Relaxed structures from a DFT study of these cases:
- interstitial O in HfSi2 (Cmcm)
- off-center O on Hf's site in HfSi2 (Cmcm)
- off-center O on Si's site in HfSi2 (Cmcm)

They can include metastable forms and reference structures, such as a clean host or a free molecule. Learned potentials proposed many of the starting structures, and made any amorphous part.

A periodic cell (Hf72OSi143), relaxed in r2SCAN:
216
Lattice="-10.9708 0 10.9216 -10.9708 0 -10.9216 0 -14.5954 10.9216" pbc="T T T"
Hf -10.972 -1.541 -8.197
Si -10.974 -3.653 -6.37
Si -12.795 -0.768 -6.379
Si -9.144 -0.768 -6.375
Si -12.798 -3.648 -4.55
Hf -14.619 -1.546 -4.555
Hf -10.97 -1.542 -4.554
Hf -7.317 -1.541 -4.551
Si -10.977 -6.543 -4.537
Si -9.146 -3.647 -4.547
Si -11.028 -8.125 -2.73
Hf -12.805 -5.746 -2.73
Hf -9.142 -5.749 -2.73
Si -14.628 -3.653 -2.73
Si -10.97 -3.652 -2.73
Si -7.319 -3.654 -2.73
Si -16.441 -0.79 -2.73
Si -12.794 -0.776 -2.73
Si -9.144 -0.765 -2.73
Si -5.488 -0.749 -2.73
Si -11.059 -10.921 -1.129
Hf -9.147 -8.86 -0.929
Si -14.635 -6.549 -0.932
Si -10.977 -6.543 -0.924
Si -7.319 -6.532 -0.912
Si -16.448 -3.651 -0.91
Si -12.798 -3.648 -0.911
Si -9.146 -3.647 -0.914
Si -5.492 -3.645 -0.912
Hf -18.27 -1.555 -0.903
Hf -14.619 -1.546 -0.906
Hf -10.97 -1.542 -0.906
Hf -7.317 -1.541 -0.91
Hf -3.664 -1.544 -0.909
Hf -12.829 -8.775 -0.847
Si -12.791 -10.95 0.825
Hf -10.97 -13.038 0.87
Si -9.145 -10.949 0.887
Si -14.651 -8.061 0.919
Si -10.966 -8.074 0.909
Si -7.322 -8.082 0.903
Hf -16.458 -5.754 0.909
Hf -12.806 -5.755 0.909
Hf -9.147 -5.756 0.905
Hf -5.488 -5.755 0.907
Si -18.286 -3.656 0.916
Si -14.628 -3.654 0.913
Si -10.974 -3.653 0.91
Si -7.316 -3.654 0.907
Si -3.659 -3.651 0.906
Si -20.109 -0.782 0.911
Si -16.449 -0.779 0.918
Si -12.795 -0.768 0.918
Si -9.144 -0.768 0.914
Si -5.492 -0.768 0.91
Si -1.829 -0.758 0.9
Si -12.788 -13.809 2.717
Si -9.147 -13.815 2.717
Si -14.631 -10.942 2.726
Si -10.977 -10.938 2.699
Si -7.331 -10.939 2.71
Hf -16.467 -8.838 2.737
Hf -12.805 -8.845 2.715
Hf -9.145 -8.835 2.731
Hf -5.496 -8.838 2.724
Si -18.287 -6.525 2.737
Si -14.633 -6.515 2.735
Si -10.976 -6.522 2.728
Si -7.317 -6.525 2.723
Si -3.662 -6.515 2.726
Si -20.115 -3.645 2.734
Si -16.456 -3.645 2.734
Si -12.802 -3.648 2.73
Si -9.144 -3.645 2.727
Si -5.485 -3.645 2.727
Si -1.831 -3.648 2.731
Hf -18.286 -1.546 2.732
Hf -14.624 -1.541 2.738
Hf -10.972 -1.541 2.736
Hf -7.315 -1.546 2.729
Hf -3.653 -1.541 2.723
Hf -14.621 -13.056 4.547
Hf -10.968 -13.045 4.541
Hf -7.321 -13.046 4.543
Si -16.443 -10.955 4.537
Si -12.798 -10.95 4.54
Si -9.144 -10.944 4.545
Si -14.629 -8.074 4.547
Si -10.981 -8.072 4.544
Si -7.323 -8.069 4.547
Si -3.68 -8.061 4.542
Hf -9.149 -5.753 4.548
Si -7.315 -3.656 4.545
Si -3.658 -3.654 4.548
Si -9.139 -0.782 4.549
Si -5.478 -0.779 4.542
Si -5.463 -10.943 4.579
Si -18.293 -8.082 4.558
Hf -20.118 -5.756 4.555
Hf -16.458 -5.755 4.554
Hf -12.802 -5.753 4.552
Hf -5.487 -5.754 4.551
Hf -1.835 -5.755 4.551
Si -18.287 -3.654 4.554
Si -14.63 -3.651 4.554
Si -10.972 -3.649 4.555
Si -16.463 -0.768 4.551
Si -12.8 -0.758 4.561
Hf -1.858 -8.775 6.308
Si -16.437 -13.836 6.367
Si -12.791 -13.822 6.368
Si -9.144 -13.816 6.367
Si -5.497 -13.809 6.365
Si -18.269 -10.952 6.37
Si -14.622 -10.946 6.368
Si -10.974 -10.938 6.368
Si -7.329 -10.933 6.363
Si -3.674 -10.925 6.387
Hf -20.118 -8.86 6.39
Hf -16.453 -8.843 6.369
Hf -12.803 -8.84 6.367
Hf -9.153 -8.832 6.368
Hf -5.512 -8.824 6.369
Si -18.29 -6.532 6.373
Si -14.63 -6.524 6.371
Si -10.976 -6.521 6.37
Si -7.323 -6.518 6.367
Si -3.665 -6.549 6.393
Si -5.477 -3.651 6.371
Si -16.463 -3.645 6.373
Si -12.803 -3.641 6.373
Si -9.137 -3.647 6.369
Hf -7.3 -1.555 6.364
Hf -14.634 -1.544 6.37
Hf -10.969 -1.54 6.375
Hf -18.243 -13.082 8.191
Hf -14.616 -13.058 8.191
Hf -3.721 -13.062 8.191
Hf -10.97 -13.048 8.191
Hf -7.321 -13.038 8.191
O -0.937 -11.205 8.191
Si -20.007 -10.992 8.191
Si -16.44 -10.957 8.191
Si -12.8 -10.949 8.191
Si -9.153 -10.942 8.191
Si -5.476 -10.94 8.191
Si -3.63 -8.167 8.191
Si -18.29 -8.082 8.191
Si -14.628 -8.072 8.191
Si -10.979 -8.068 8.191
Si -7.329 -8.061 8.191
Hf -16.459 -5.756 8.191
Hf -12.804 -5.75 8.191
Hf -9.152 -5.748 8.191
Hf -5.496 -5.748 8.191
Si -14.635 -3.651 8.191
Si -7.308 -3.658 8.191
Si -10.976 -3.649 8.191
Si -12.811 -0.788 8.191
Si -9.103 -0.826 8.191
Si -20.084 -13.851 10.008
Si -16.437 -13.836 10.015
Si -12.791 -13.822 10.015
Si -9.144 -13.816 10.015
Si -5.497 -13.809 10.017
Si -1.843 -13.799 9.989
Si -18.269 -10.952 10.013
Si -14.622 -10.946 10.014
Si -10.974 -10.938 10.014
Si -7.329 -10.933 10.02
Si -3.674 -10.925 9.996
Hf -16.453 -8.843 10.014
Hf -12.803 -8.84 10.015
Hf -9.153 -8.832 10.014
Hf -5.512 -8.824 10.013
Si -14.63 -6.524 10.011
Si -10.976 -6.521 10.012
Si -7.323 -6.518 10.016
Si -12.803 -3.641 10.01
Si -9.137 -3.647 10.013
Hf -10.969 -1.54 10.008
Hf -18.272 -13.06 11.83
Hf -14.621 -13.056 11.835
Hf -3.661 -13.05 11.837
Hf -10.968 -13.045 11.842
Hf -7.321 -13.046 11.84
Si -16.443 -10.955 11.846
Si -12.798 -10.95 11.842
Si -9.144 -10.944 11.838
Si -5.463 -10.943 11.803
Si -14.629 -8.074 11.836
Si -10.981 -8.072 11.838
Si -7.323 -8.069 11.836
Hf -12.802 -5.753 11.83
Hf -9.149 -5.753 11.835
Si -10.972 -3.649 11.828
Si -16.453 -13.816 13.654
Si -12.788 -13.809 13.665
Si -9.147 -13.815 13.665
Si -5.483 -13.816 13.65
Si -14.631 -10.942 13.657
Si -10.977 -10.938 13.684
Si -7.331 -10.939 13.672
Hf -12.805 -8.845 13.667
Hf -9.145 -8.835 13.651
Si -10.976 -6.522 13.655
Hf -14.632 -13.05 15.468
Hf -7.302 -13.06 15.474
Hf -10.97 -13.038 15.513
Si -9.145 -10.949 15.495
Si -10.966 -8.074 15.473
Si -12.791 -10.95 15.557
Si -9.114 -13.851 17.296
Si -12.814 -13.799 17.315
Si -11.059 -10.921 17.512
Hf -10.905 -13.169 19.113

A periodic cell (Hf72OSi143), relaxed in r2SCAN:
216
Lattice="-10.9708 0 10.9216 -10.9708 0 -10.9216 0 -14.5954 10.9216" pbc="T T T"
Hf -10.992 -1.541 -8.201
Si -10.971 -3.65 -6.372
Si -9.146 -0.778 -6.376
Si -12.799 -0.782 -6.347
Si -10.966 -6.516 -4.553
Si -12.799 -3.643 -4.549
Si -9.138 -3.641 -4.548
Hf -14.632 -1.542 -4.546
Hf -10.967 -1.542 -4.546
Hf -7.306 -1.536 -4.547
Si -10.97 -8.068 -2.735
Hf -12.799 -5.752 -2.73
Hf -9.14 -5.75 -2.729
Si -14.63 -3.652 -2.728
Si -10.969 -3.652 -2.728
Si -7.308 -3.652 -2.726
Si -16.465 -0.774 -2.728
Si -12.799 -0.778 -2.724
Si -9.134 -0.774 -2.728
Si -5.468 -0.783 -2.727
Si -11.008 -10.953 -0.906
Hf -12.799 -8.811 -0.903
Hf -9.15 -8.846 -0.913
Si -14.63 -6.52 -0.909
Si -10.969 -6.52 -0.909
Si -7.318 -6.526 -0.909
Si -5.487 -3.657 -0.898
Si -16.462 -3.643 -0.906
Si -12.799 -3.643 -0.909
Si -9.136 -3.643 -0.906
Hf -3.691 -1.624 -0.875
Hf -18.292 -1.541 -0.906
Hf -14.632 -1.543 -0.91
Hf -10.967 -1.543 -0.91
Hf -7.307 -1.541 -0.906
Si -1.828 -0.585 0.789
Si -12.799 -10.966 0.899
Si -9.156 -10.957 0.913
Si -14.628 -8.073 0.914
Si -10.971 -8.073 0.914
Si -7.323 -8.077 0.909
Hf -16.454 -5.752 0.912
Hf -12.799 -5.751 0.91
Hf -9.144 -5.752 0.912
Hf -5.493 -5.765 0.919
Si -18.285 -3.653 0.914
Si -14.629 -3.652 0.91
Si -10.969 -3.652 0.91
Si -7.313 -3.653 0.914
Si -3.653 -3.671 0.924
Si -20.11 -0.774 0.927
Si -16.461 -0.771 0.908
Si -12.799 -0.774 0.904
Si -9.138 -0.771 0.908
Si -5.489 -0.774 0.927
Hf -10.971 -13.053 0.95
Si -12.799 -13.874 2.732
Si -9.145 -13.805 2.736
Si -14.626 -10.946 2.731
Si -10.973 -10.946 2.731
Si -7.321 -10.945 2.726
Hf -16.453 -8.841 2.734
Hf -12.799 -8.835 2.736
Hf -9.146 -8.841 2.734
Hf -5.493 -8.842 2.724
Si -18.278 -6.525 2.732
Si -14.626 -6.523 2.734
Si -10.972 -6.523 2.734
Si -7.32 -6.525 2.732
Si -3.662 -6.52 2.733
Si -1.828 -3.651 2.729
Si -20.113 -3.642 2.734
Si -16.454 -3.643 2.734
Si -12.799 -3.643 2.732
Si -9.145 -3.643 2.734
Si -5.485 -3.642 2.734
Hf -18.276 -1.542 2.74
Hf -14.63 -1.542 2.725
Hf -10.969 -1.542 2.725
Hf -7.322 -1.542 2.74
Hf -3.636 -1.541 2.721
Si -5.492 -10.946 4.542
Si -3.664 -8.068 4.544
Si -3.657 -3.65 4.549
Si -12.799 -0.799 4.518
Si -5.482 -0.778 4.546
Hf -14.621 -13.056 4.551
Hf -10.977 -13.056 4.551
Hf -7.311 -13.055 4.551
Si -16.456 -10.953 4.553
Si -12.799 -10.953 4.552
Si -9.143 -10.953 4.553
Si -18.28 -8.071 4.551
Si -14.627 -8.072 4.554
Si -10.972 -8.072 4.554
Si -7.319 -8.071 4.551
Hf -1.828 -5.753 4.555
Hf -20.107 -5.75 4.553
Hf -16.452 -5.749 4.555
Hf -12.799 -5.748 4.553
Hf -9.146 -5.749 4.555
Hf -5.491 -5.75 4.553
Si -18.281 -3.649 4.556
Si -14.623 -3.645 4.562
Si -10.975 -3.645 4.562
Si -7.318 -3.649 4.556
Si -16.44 -0.772 4.559
Si -9.159 -0.772 4.559
Si -16.465 -13.823 6.373
Si -12.799 -13.826 6.381
Si -9.133 -13.823 6.373
Si -5.468 -13.82 6.374
Si -18.289 -10.943 6.37
Si -14.628 -10.945 6.371
Si -10.971 -10.945 6.371
Si -7.31 -10.943 6.37
Si -3.659 -10.924 6.356
Hf -20.109 -8.833 6.364
Hf -16.456 -8.844 6.372
Hf -12.799 -8.844 6.375
Hf -9.142 -8.844 6.372
Hf -5.489 -8.833 6.364
Hf -1.828 -8.813 6.35
Si -18.282 -6.522 6.372
Si -14.627 -6.525 6.373
Si -10.971 -6.525 6.373
Si -7.317 -6.522 6.372
Si -3.662 -6.516 6.369
Si -16.446 -3.639 6.377
Si -12.799 -3.643 6.392
Si -9.152 -3.639 6.377
Si -5.49 -3.641 6.374
Hf -14.604 -1.527 6.406
Hf -10.995 -1.527 6.406
Hf -7.321 -1.536 6.374
Hf -18.313 -13.055 8.196
Hf -14.634 -13.056 8.189
Hf -10.965 -13.056 8.189
Hf -7.286 -13.055 8.196
Hf -3.584 -13.011 8.152
Si -16.468 -10.956 8.191
Si -12.799 -10.955 8.191
Si -9.131 -10.956 8.191
Si -20.13 -10.949 8.187
Si -5.468 -10.949 8.187
Si -1.828 -10.864 8.16
Si -18.288 -8.075 8.191
Si -14.631 -8.076 8.193
Si -10.968 -8.076 8.193
Si -7.311 -8.075 8.191
Si -3.658 -8.068 8.186
Hf -16.458 -5.76 8.191
Hf -12.799 -5.777 8.191
Hf -9.14 -5.76 8.191
Hf -5.487 -5.75 8.192
Si -14.618 -3.667 8.204
Si -10.98 -3.667 8.204
Si -7.32 -3.652 8.195
Si -9.159 -0.783 8.194
Si -12.799 -0.719 8.348
O -1.828 -13.755 9.112
Si -20.191 -13.829 10.013
Si -16.471 -13.818 10.009
Si -12.799 -13.819 10.008
Si -9.128 -13.818 10.009
Si -5.407 -13.829 10.013
Si -3.62 -10.953 10.015
Si -18.297 -10.942 10.007
Si -14.633 -10.943 10.007
Si -10.966 -10.943 10.007
Si -7.301 -10.942 10.007
Hf -16.46 -8.844 10.01
Hf -12.799 -8.844 10.01
Hf -9.138 -8.844 10.01
Hf -5.477 -8.846 10.009
Si -14.632 -6.523 10.015
Si -10.966 -6.523 10.015
Si -7.31 -6.526 10.013
Si -12.799 -3.678 10.024
Si -9.141 -3.657 10.023
Hf -10.936 -1.624 10.047
Hf -18.305 -13.054 11.821
Hf -14.634 -13.053 11.821
Hf -10.964 -13.053 11.821
Hf -7.294 -13.054 11.821
Si -16.465 -10.954 11.827
Si -12.799 -10.952 11.826
Si -9.133 -10.954 11.827
Si -5.472 -10.957 11.835
Si -14.633 -8.075 11.832
Si -10.966 -8.075 11.832
Si -7.305 -8.077 11.831
Hf -12.799 -5.779 11.842
Hf -9.134 -5.765 11.841
Si -10.975 -3.671 11.846
Hf -3.657 -13.053 11.872
Si -16.462 -13.82 13.646
Si -12.799 -13.821 13.633
Si -9.137 -13.82 13.646
Si -14.63 -10.938 13.642
Si -10.968 -10.938 13.642
Si -7.307 -10.945 13.647
Hf -12.799 -8.84 13.644
Hf -9.134 -8.842 13.646
Si -5.483 -13.805 13.658
Si -10.966 -6.52 13.654
Hf -7.317 -13.055 15.473
Hf -14.632 -13.047 15.453
Hf -10.966 -13.047 15.453
Si -12.799 -10.945 15.459
Si -9.135 -10.946 15.463
Si -10.964 -8.068 15.466
Si -12.799 -13.894 17.214
Si -9.159 -13.82 17.296
Si -10.969 -10.924 17.277
Hf -11.043 -13.011 19.073
